Relaxed surfaces of Ta2HfAu (P4/nmm)

Miller indices refer to the conventional cell with roughly a = 3.3 Å, c = 13.5 Å. A slab's termination, or an adsorbate's site, needn't be the most stable one. Unless it was free, the lattice is the bulk crystal's, which may come from another functional.

A (001) slab (2 Au, 2 Hf and 4 Ta atoms), relaxed in r2SCAN:
8
Lattice="3.4279 0 0 0 3.4279 0 0 0 26.0767" pbc="T T F"
Au 2.571 2.571 7.484
Hf 0.857 0.857 8.987
Ta 2.571 2.571 10.718
Ta 0.857 0.857 12.231
Ta 2.571 2.571 13.846
Ta 0.857 0.857 15.359
Hf 2.571 2.571 17.09
Au 0.857 0.857 18.593
